Relaxed crystal structures

CaZr(AsO4)2 (I-4m2), relaxed in B3LYP:
{"group": "I-4m2", "cell": {"a": 6.999, "c": 6.196}, "sites": [["Ca", "2a", 0, 0, 0], ["Zr", "2c", 0, 0.5, 0.25], ["As", "2b", 0, 0, 0.5], ["As", "2d", 0, 0.5, 0.75], ["O", "8i", 0.1909, 0, 0.6686], ["O", "8i", 0.3249, 0, 0.0621]]}

Ca3NiZr4(AsO4)8 (Fmm2), relaxed in B3LYP:
{"group": "Fmm2", "cell": {"a": 13.85, "b": 13.862, "c": 12.422}, "sites": [["Ca", "4a", 0, 0, 0], ["Ca", "8b", 0.25, 0.25, 0.2481], ["Ni", "4a", 0, 0, 0.527], ["Zr", "8c", 0, 0.2495, 0.1239], ["Zr", "8d", 0.2463, 0, 0.3715], ["As", "4a", 0, 0, 0.2485], ["As", "4a", 0, 0, 0.7527], ["As", "8b", 0.25, 0.25, 0.498], ["As", "8c", 0, 0.2423, 0.3749], ["As", "8d", 0.2405, 0, 0.6217], ["O", "8c", 0, 0.0935, 0.6632], ["O", "8c", 0, 0.0953, 0.1621], ["O", "8c", 0, 0.153, 0.4683], ["O", "8c", 0, 0.1676, 0.9674], ["O", "8d", 0.0954, 0, 0.8366], ["O", "8d", 0.0986, 0, 0.3272], ["O", "8d", 0.15, 0, 0.5286], ["O", "8d", 0.1705, 0, 0.0285], ["O", "16e", 0.0879, 0.247, 0.2804], ["O", "16e", 0.1541, 0.2498, 0.0826], ["O", "16e", 0.2437, 0.0882, 0.7153], ["O", "16e", 0.2484, 0.1542, 0.4136]]}

Ca3CrZr4(AsO4)8 (I-42m), relaxed in B3LYP:
{"group": "I-42m", "cell": {"a": 9.802, "c": 12.432}, "sites": [["Ca", "2a", 0, 0, 0], ["Ca", "4d", 0, 0.5, 0.25], ["Cr", "2b", 0, 0, 0.5], ["Zr", "8i", 0.2493, 0.2493, 0.3724], ["As", "4c", 0, 0.5, 0], ["As", "4e", 0, 0, 0.2476], ["As", "8i", 0.2413, 0.2413, 0.6222], ["O", "8i", 0.0954, 0.0954, 0.8378], ["O", "8i", 0.0974, 0.0974, 0.3291], ["O", "8i", 0.1525, 0.1525, 0.5273], ["O", "8i", 0.1688, 0.1688, 0.0303], ["O", "16j", 0.0953, 0.4037, 0.4154], ["O", "16j", 0.1555, 0.3318, 0.716]]}

Ca3CuZr4(AsO4)8 (Fmm2), relaxed in B3LYP:
{"group": "Fmm2", "cell": {"a": 13.792, "b": 13.835, "c": 12.452}, "sites": [["Ca", "4a", 0, 0, 0], ["Ca", "8b", 0.25, 0.25, 0.2488], ["Cu", "4a", 0, 0, 0.5113], ["Zr", "8c", 0, 0.2495, 0.6266], ["Zr", "8d", 0.2479, 0, 0.3709], ["As", "4a", 0, 0, 0.2466], ["As", "4a", 0, 0, 0.7536], ["As", "8b", 0.25, 0.25, 0.4987], ["As", "8c", 0, 0.2398, 0.3772], ["As", "8d", 0.2369, 0, 0.6213], ["O", "8c", 0, 0.0953, 0.1606], ["O", "8c", 0, 0.0966, 0.6705], ["O", "8c", 0, 0.151, 0.4723], ["O", "8c", 0, 0.1695, 0.9684], ["O", "8d", 0.0955, 0, 0.8389], ["O", "8d", 0.0987, 0, 0.3258], ["O", "8d", 0.1465, 0, 0.5266], ["O", "8d", 0.173, 0, 0.0293], ["O", "16e", 0.0883, 0.243, 0.2831], ["O", "16e", 0.1541, 0.25, 0.0836], ["O", "16e", 0.2407, 0.0884, 0.7146], ["O", "16e", 0.2485, 0.1541, 0.4143]]}

Ca3ZnZr4(AsO4)8 (I-42m), relaxed in B3LYP:
{"group": "I-42m", "cell": {"a": 9.8, "c": 12.409}, "sites": [["Ca", "2a", 0, 0, 0], ["Ca", "4d", 0, 0.5, 0.25], ["Zn", "2b", 0, 0, 0.5], ["Zr", "8i", 0.2484, 0.2484, 0.3735], ["As", "4c", 0, 0.5, 0], ["As", "4e", 0, 0, 0.2495], ["As", "8i", 0.2425, 0.2425, 0.6232], ["O", "8i", 0.0953, 0.0953, 0.836], ["O", "8i", 0.0956, 0.0956, 0.3341], ["O", "8i", 0.1525, 0.1525, 0.5299], ["O", "8i", 0.1684, 0.1684, 0.03], ["O", "16j", 0.0951, 0.4034, 0.4154], ["O", "16j", 0.1583, 0.3344, 0.7172]]}

Ca3MgZr4(AsO4)8 (I-42m), relaxed in B3LYP:
{"group": "I-42m", "cell": {"a": 9.806, "c": 12.386}, "sites": [["Ca", "2a", 0, 0, 0], ["Ca", "4d", 0, 0.5, 0.25], ["Mg", "2b", 0, 0, 0.5], ["Zr", "8i", 0.2479, 0.2479, 0.3739], ["As", "4c", 0, 0.5, 0], ["As", "4e", 0, 0, 0.2508], ["As", "8i", 0.2435, 0.2435, 0.6234], ["O", "8i", 0.0944, 0.0944, 0.3375], ["O", "8i", 0.0953, 0.0953, 0.8346], ["O", "8i", 0.1529, 0.1529, 0.5315], ["O", "8i", 0.1678, 0.1678, 0.0295], ["O", "16j", 0.095, 0.4033, 0.4155], ["O", "16j", 0.1601, 0.336, 0.7177]]}

Ca3MnZr4(AsO4)8 (I-42m), relaxed in B3LYP:
{"group": "I-42m", "cell": {"a": 9.839, "c": 12.392}, "sites": [["Ca", "2a", 0, 0, 0], ["Ca", "4d", 0, 0.5, 0.25], ["Mn", "2b", 0, 0, 0.5], ["Zr", "8i", 0.2488, 0.2488, 0.3742], ["As", "4c", 0, 0.5, 0], ["As", "4e", 0, 0, 0.2505], ["As", "8i", 0.2458, 0.2458, 0.624], ["O", "8i", 0.0951, 0.0951, 0.3359], ["O", "8i", 0.0954, 0.0954, 0.8346], ["O", "8i", 0.1564, 0.1564, 0.5308], ["O", "8i", 0.1659, 0.1659, 0.0301], ["O", "16j", 0.0952, 0.4038, 0.4155], ["O", "16j", 0.1608, 0.3365, 0.7181]]}

Ca3Zr4V(AsO4)8 (Fmm2), relaxed in B3LYP:
{"group": "Fmm2", "cell": {"a": 13.888, "b": 13.9, "c": 12.42}, "sites": [["Ca", "4a", 0, 0, 0], ["Ca", "8b", 0.25, 0.25, 0.2482], ["Zr", "8c", 0, 0.247, 0.3721], ["Zr", "8d", 0.2493, 0, 0.1239], ["V", "4a", 0, 0, 0.5232], ["As", "4a", 0, 0, 0.2492], ["As", "4a", 0, 0, 0.7523], ["As", "8b", 0.25, 0.25, 0.4981], ["As", "8c", 0, 0.2438, 0.6221], ["As", "8d", 0.2438, 0, 0.3743], ["O", "8c", 0, 0.0954, 0.8358], ["O", "8c", 0, 0.098, 0.3286], ["O", "8c", 0, 0.1544, 0.5286], ["O", "8c", 0, 0.1677, 0.0288], ["O", "8d", 0.094, 0, 0.6636], ["O", "8d", 0.0954, 0, 0.163], ["O", "8d", 0.1543, 0, 0.4671], ["O", "8d", 0.1668, 0, 0.9675], ["O", "16e", 0.0881, 0.2456, 0.7158], ["O", "16e", 0.1543, 0.2489, 0.4137], ["O", "16e", 0.2479, 0.0877, 0.2798], ["O", "16e", 0.2498, 0.1542, 0.5825]]}
